Relaxed structures from a DFT study of one Sc atom on free-standing pristine monolayer 1H-NbS2

They can include metastable forms and reference structures, such as a clean host or a free molecule. Learned potentials proposed many of the starting structures, and made any amorphous part.

A slab (Nb16S32Sc), relaxed in rev-vdW-DF2:
49
Lattice="13.3287 0 0 -6.6643 11.543 0 0 0 17" pbc="T T F"
S 6.661 3.85 6.327
S 4.992 0.952 6.357
S 8.321 0.956 6.375
S 0 3.834 6.405
S 3.318 3.855 6.367
S 9.996 3.858 6.374
S -1.675 6.738 6.405
S 1.667 6.732 6.388
S 4.985 6.741 6.369
S 8.335 6.743 6.358
S -3.345 9.626 6.404
S -0.009 9.623 6.403
S 3.344 9.625 6.406
S 1.65 0.959 6.461
S 11.673 0.954 6.451
S 6.657 9.633 6.46
Nb 3.383 1.946 7.928
Nb 9.968 1.941 7.929
Nb 6.642 1.962 7.912
Nb 5.023 4.793 7.914
Nb 8.287 4.808 7.914
Nb 6.671 7.642 7.93
Nb -0.01 1.949 7.997
Nb -1.662 4.782 7.955
Nb 1.671 4.794 7.955
Nb -3.362 7.701 7.955
Nb 0.023 7.683 7.955
Nb 3.346 7.698 7.955
Nb -4.975 10.566 7.991
Nb -1.686 10.602 7.954
Nb 1.69 10.588 7.955
Nb 4.972 10.575 7.998
S 5.026 0.979 9.509
S 8.291 0.982 9.49
S 6.662 3.849 9.503
S 3.358 3.867 9.5
S 9.959 3.871 9.492
S -1.676 6.736 9.506
S 1.671 6.729 9.523
S 4.993 6.7 9.499
S 8.329 6.699 9.51
S -3.312 9.607 9.549
S -0.008 9.626 9.507
S 1.782 1.03 9.569
S 11.54 1.032 9.585
S 0.001 3.873 9.552
S 6.662 9.484 9.572
S 3.309 9.605 9.552
Sc 0.003 -0.001 10.673

A slab (Nb16S32Sc), relaxed in rev-vdW-DF2:
49
Lattice="13.3287 0 0 -6.6643 11.543 0 0 0 17" pbc="T T F"
S 5.005 0.967 6.238
S 11.648 0.97 6.236
S -0.003 3.844 6.234
S 6.667 3.845 6.242
S 3.331 3.851 6.248
S 1.668 6.732 6.226
S 4.995 6.732 6.248
S 8.329 6.724 6.238
S 3.334 9.622 6.234
S 1.659 0.981 6.296
S 8.317 0.978 6.264
S 9.975 3.85 6.264
S -1.679 6.734 6.252
S -3.328 9.616 6.278
S -0.007 9.629 6.252
S 6.643 9.615 6.296
Nb -0.064 1.936 7.81
Nb 3.387 1.927 7.808
Nb 6.647 1.943 7.824
Nb 10.003 1.919 7.823
Nb -1.663 4.782 7.806
Nb 1.655 4.806 7.799
Nb 5.022 4.796 7.809
Nb 8.305 4.814 7.824
Nb 6.688 7.645 7.809
Nb -3.362 7.664 7.807
Nb 0.019 7.683 7.796
Nb 3.329 7.706 7.799
Nb -4.996 10.579 7.8
Nb -1.654 10.622 7.807
Nb 1.691 10.591 7.806
Nb 4.956 10.63 7.81
S 1.662 1.01 9.416
S 5.007 0.967 9.405
S 8.319 0.972 9.378
S 11.649 0.97 9.409
S 6.662 3.848 9.401
S -0.003 3.853 9.381
S 3.33 3.857 9.367
S 9.982 3.852 9.378
S -1.67 6.73 9.358
S 1.667 6.732 9.374
S 4.989 6.73 9.367
S 8.33 6.722 9.405
S -3.298 9.599 9.427
S 0.001 9.624 9.358
S 3.326 9.618 9.382
S 6.62 9.599 9.417
Sc -5.01 10.588 10.774

A slab (Nb16S32Sc), relaxed in rev-vdW-DF2:
49
Lattice="13.3287 0 0 -6.6643 11.543 0 0 0 17" pbc="T T F"
S 11.625 0.969 6.349
S 9.946 3.875 6.332
S 4.95 0.971 6.442
S 8.286 0.974 6.374
S -0.024 3.877 6.352
S 3.293 3.855 6.409
S 6.619 3.872 6.359
S 1.634 6.747 6.378
S -1.697 6.766 6.372
S 4.962 6.755 6.408
S 8.286 6.76 6.354
S 3.305 9.639 6.382
S 6.637 9.648 6.408
S -3.363 9.656 6.446
S -0.055 9.651 6.409
S 1.64 0.978 6.465
Nb -0.099 1.978 7.92
Nb 6.648 1.97 7.93
Nb 9.98 1.971 7.904
Nb -1.718 4.802 7.903
Nb 1.618 4.817 7.95
Nb 8.306 4.826 7.913
Nb -3.383 7.678 7.928
Nb -0.019 7.71 7.946
Nb 1.641 10.593 7.946
Nb 3.314 1.965 7.993
Nb 4.977 4.798 7.954
Nb 3.277 7.723 7.952
Nb 6.667 7.717 7.954
Nb -5.045 10.578 7.991
Nb -1.685 10.595 7.994
Nb 4.972 10.625 7.95
S 8.323 0.998 9.481
S 11.593 1 9.503
S -0.067 3.889 9.499
S 3.291 3.894 9.542
S 6.66 3.887 9.506
S 9.953 3.872 9.485
S -1.701 6.722 9.48
S 1.628 6.745 9.522
S 8.295 6.717 9.51
S 4.963 6.755 9.499
S -0.016 9.627 9.536
S 3.304 9.645 9.518
S 6.604 9.63 9.542
S 5.084 1.05 9.588
S 1.51 1.052 9.555
S -3.365 9.501 9.582
Sc 3.283 0.026 10.668

A slab (Nb16S32Sc), relaxed in rev-vdW-DF2:
49
Lattice="13.3287 0 0 -6.6643 11.543 0 0 0 17" pbc="T T F"
S 11.712 1.277 6.282
S 3.091 9.434 6.281
S 8.207 1.044 6.457
S 0.07 3.876 6.614
S 9.948 3.975 6.562
S 1.683 6.67 6.612
S -1.711 6.766 6.626
S -0.129 9.609 6.559
S 4.906 1.005 6.674
S 6.59 3.921 6.676
S 3.369 3.837 6.786
S 1.671 0.794 6.861
S 5.155 6.827 6.861
S 8.26 6.867 6.86
S -3.478 9.626 6.86
Nb 4.458 10.903 7.432
S 6.519 9.711 7.719
Nb 9.87 1.987 8.006
Nb 1.553 10.674 8.002
Nb 0.013 7.687 8.149
Nb 3.279 7.661 8.149
Nb 0.012 1.998 8.152
Nb 6.616 1.962 8.171
Nb -1.645 4.814 8.152
Nb 8.304 4.812 8.225
Nb -1.675 10.617 8.223
Nb 3.324 1.885 8.341
Nb 1.665 4.819 8.263
Nb 5.037 4.851 8.342
Nb -3.225 7.642 8.336
Nb 6.8 7.481 8.756
Nb -4.739 10.585 8.756
S 11.551 0.95 9.483
S 3.283 9.733 9.48
S 8.319 0.976 9.641
S 10.032 3.78 9.682
S 0.082 9.636 9.678
S 5.049 0.978 9.821
S -0.029 3.834 9.767
S 6.684 3.81 9.823
S -1.538 6.669 9.795
S 1.669 6.779 9.765
S 3.321 3.864 9.853
S 1.512 1.057 9.993
S 8.583 6.5 9.995
S 4.845 6.839 9.993
S -2.996 9.532 9.994
Sc 5.554 10.256 10.153
S 7.491 9.152 10.719

A slab (Nb16S32Sc), relaxed in rev-vdW-DF2:
49
Lattice="13.3287 0 0 -6.6643 11.543 0 0 0 17" pbc="T T F"
S 3.361 8.843 6.082
S 5.204 6.614 7.125
S 1.495 6.654 7.12
S 5.02 0.947 7.343
S 3.348 3.773 7.25
S 6.741 3.768 7.264
S -1.692 6.723 7.279
S 8.367 6.736 7.292
S -3.358 9.645 7.342
S 8.571 0.797 7.416
S 0 3.826 7.357
S 10.067 3.756 7.398
S 0.043 9.7 7.404
S 1.605 0.951 7.458
Nb 3.693 10.562 7.498
S 11.733 1.002 7.739
S 6.323 9.772 7.697
Nb 3.367 7.6 8.335
Nb 1.718 4.821 8.802
Nb 5.017 4.757 8.758
Nb 8.363 4.776 8.846
Nb -0.048 7.721 8.811
Nb 3.365 1.926 8.898
Nb 6.701 1.898 8.876
Nb -1.643 4.88 8.912
Nb -3.299 7.7 8.89
Nb 6.757 7.672 8.863
Nb -1.688 10.591 8.94
Nb -4.895 10.546 8.994
Nb 0.132 2.091 9.106
Nb 10.022 2.059 9.17
Nb 1.387 10.745 9.258
S 3.414 9.597 9.784
Sc 5.484 10.878 9.91
S 4.924 6.786 10.202
S 1.793 6.857 10.191
S 3.38 3.902 10.388
S 6.657 3.876 10.383
S 8.369 6.686 10.421
S 5.022 0.995 10.462
S 9.991 4.03 10.543
S 0.104 4.068 10.514
S -1.633 6.772 10.455
S -3.269 9.606 10.525
S 1.697 0.932 10.576
S -0.105 9.493 10.595
S 8.309 1.091 10.681
S 7.037 9.327 10.787
S 11.699 1.466 10.918

A slab (Nb16S32Sc), relaxed in rev-vdW-DF2:
49
Lattice="13.3287 0 0 -6.6643 11.543 0 0 0 17" pbc="T T F"
S 7.573 9.087 6.207
Sc 5.976 10.751 6.425
S 3.755 9.493 6.571
S 5.014 6.612 6.829
S 1.5 0.92 6.868
S 3.334 3.772 7.006
S 8.554 6.519 6.983
S -2.939 9.586 7.017
S 11.484 1.273 7.082
S 6.738 3.741 7.14
S -0.034 3.868 7.073
S -1.544 6.732 7.149
S 1.616 6.752 7.071
S 5.159 0.904 7.22
S 9.979 3.878 7.206
S 0.278 9.689 7.618
S 8.519 0.609 7.7
Nb 6.782 7.62 8.189
Nb -4.768 10.469 8.287
Nb 3.38 7.715 8.408
Nb 4.994 4.778 8.547
Nb 3.905 10.868 8.518
Nb 3.33 1.869 8.565
Nb -0.014 1.966 8.629
Nb 1.681 4.761 8.585
Nb -3.275 7.656 8.625
Nb -1.61 4.842 8.736
Nb 8.293 4.812 8.74
Nb 0.002 7.645 8.843
Nb 6.711 1.968 8.86
Nb 9.933 2.221 8.928
S 6.239 9.929 8.92
Nb -1.658 10.597 8.858
Nb 1.281 10.802 9.751
S 5.069 6.855 9.912
S 1.622 0.807 10.006
S 3.34 3.803 10.118
S 8.201 6.908 10.073
S 11.597 0.985 10.193
S 0.063 3.815 10.228
S 1.806 6.681 10.162
S -3.511 9.617 10.17
S 4.909 1.034 10.31
S 6.55 3.984 10.278
S -1.719 6.715 10.315
S 3.178 9.431 10.276
S 9.996 4.075 10.424
S -0.333 9.389 10.699
S 8.235 1.337 10.793

A slab (Nb16S32Sc), relaxed in rev-vdW-DF2:
49
Lattice="13.3287 0 0 -6.6643 11.543 0 0 0 17" pbc="T T F"
S 2.67 10.031 6.082
S 8.33 1.201 7.125
S -0.156 9.518 7.119
S 4.94 1.014 7.248
S 0.006 3.814 7.346
S 3.329 3.87 7.345
S 10.012 3.882 7.293
S 6.63 3.954 7.261
S -1.687 6.72 7.278
S 1.751 6.727 7.401
S 8.289 6.844 7.4
S 4.974 7.029 7.408
S -3.348 9.635 7.36
S 1.626 0.916 7.454
Nb 4.33 9.47 7.494
S 11.621 0.59 7.696
S 6.736 9.663 7.743
Nb 1.598 10.663 8.339
Nb 6.623 1.971 8.756
Nb 8.31 4.854 8.846
Nb -0.003 7.65 8.81
Nb -1.627 10.624 8.805
Nb 3.351 1.943 8.9
Nb 10.019 2.019 8.861
Nb -1.647 4.846 8.89
Nb 1.673 4.79 8.944
Nb 4.991 4.86 8.873
Nb -3.261 7.686 8.913
Nb 0.022 2.029 8.99
Nb -4.787 10.614 9.106
Nb 3.329 7.378 9.243
Nb 6.795 7.65 9.169
S 3.357 9.705 9.784
Sc 5.502 10.858 9.913
S 8.337 0.876 10.201
S 0.172 9.673 10.196
S 5.071 0.981 10.393
S 6.682 3.83 10.382
S 9.97 3.909 10.418
S 0.015 3.908 10.518
S 3.373 3.85 10.461
S 8.489 6.642 10.541
S -1.614 6.747 10.457
S -3.086 9.605 10.516
S 1.653 1.006 10.579
S 1.503 6.715 10.59
S 5.091 6.654 10.672
S 11.591 1.436 10.785
S 7.119 9.4 10.918

A slab (Nb16S32Sc), relaxed in rev-vdW-DF2:
49
Lattice="13.3287 0 0 -6.6643 11.543 0 0 0 17" pbc="T T F"
S 2.095 1.216 5.971
S 0.055 4.35 6.415
S -2.874 9.409 6.414
S 5.284 1.032 6.752
S 3.533 4.066 6.756
S -1.619 6.759 6.864
S 6.727 3.889 7.018
S 11.678 1.165 7.133
S 9.927 3.769 7.061
S 8.227 6.718 7.056
S 1.834 6.972 7.078
S 6.843 9.544 7.134
S 0.289 9.649 7.076
S 8.486 0.807 7.239
S 4.937 6.957 7.237
Nb 0.401 2.266 7.34
Nb -4.496 10.764 7.331
Nb 3.425 1.98 8.084
Nb 1.74 4.821 8.28
Nb -1.619 10.646 8.279
Nb -1.658 4.841 8.374
Nb -3.296 7.685 8.371
S 3.857 9.926 8.464
Nb 6.711 1.932 8.553
Nb 8.301 4.796 8.641
Nb 5.032 4.856 8.553
Nb -0.026 7.679 8.558
Nb 9.912 1.929 8.818
Nb 6.631 7.623 8.813
Sc 6.053 11.196 8.793
Nb 3.184 7.587 9.011
Nb 1.497 10.515 9.007
S 1.512 0.874 9.148
S 0.008 3.512 9.499
S -3.621 9.796 9.491
S 4.842 0.982 9.858
S 3.269 3.708 9.854
S -1.74 6.692 10.008
S 6.623 3.827 10.146
S 10.095 3.937 10.154
S 1.447 6.383 10.163
S 8.457 6.776 10.154
S -0.418 9.61 10.158
S 8.174 1.019 10.367
S 4.971 6.582 10.368
S 11.398 0.93 10.648
S 6.521 9.407 10.639
Nb 4.341 10.19 10.81
S 2.357 9.062 11.029

A slab (Nb16S32Sc), relaxed in rev-vdW-DF2:
49
Lattice="13.3287 0 0 -6.6643 11.543 0 0 0 17" pbc="T T F"
S 1.674 0.968 6.236
S 8.318 0.971 6.236
S 3.338 3.847 6.247
S 9.996 3.846 6.237
S 0 3.851 6.249
S -1.665 6.733 6.226
S 4.998 6.726 6.236
S 0.003 9.624 6.237
S 4.989 0.98 6.266
S 11.657 0.984 6.298
S 6.646 3.851 6.264
S 1.665 6.735 6.25
S 8.321 6.735 6.253
S -3.337 9.63 6.252
S 3.313 9.617 6.295
S 6.672 9.617 6.28
Nb 0.059 1.928 7.81
Nb 3.315 1.94 7.825
Nb 6.675 1.922 7.824
Nb 9.934 1.936 7.811
Nb -1.674 4.811 7.801
Nb 1.688 4.796 7.809
Nb 4.979 4.819 7.825
Nb 8.332 4.786 7.807
Nb 3.361 7.647 7.809
Nb -3.311 7.687 7.799
Nb -0.005 7.705 7.8
Nb 6.636 7.662 7.807
Nb -4.981 10.625 7.808
Nb -1.645 10.592 7.808
Nb 1.628 10.633 7.811
Nb 5.002 10.58 7.799
S 1.676 0.968 9.408
S 4.99 0.973 9.378
S 8.318 0.971 9.411
S 11.66 1.01 9.417
S 3.333 3.85 9.398
S -0.001 3.858 9.369
S 6.652 3.853 9.38
S 9.995 3.855 9.381
S -1.665 6.734 9.378
S 1.659 6.733 9.366
S 5 6.724 9.408
S 8.329 6.732 9.36
S -3.33 9.625 9.362
S -0.004 9.62 9.38
S 3.291 9.601 9.417
S 6.701 9.6 9.426
Sc 4.99 10.588 10.774
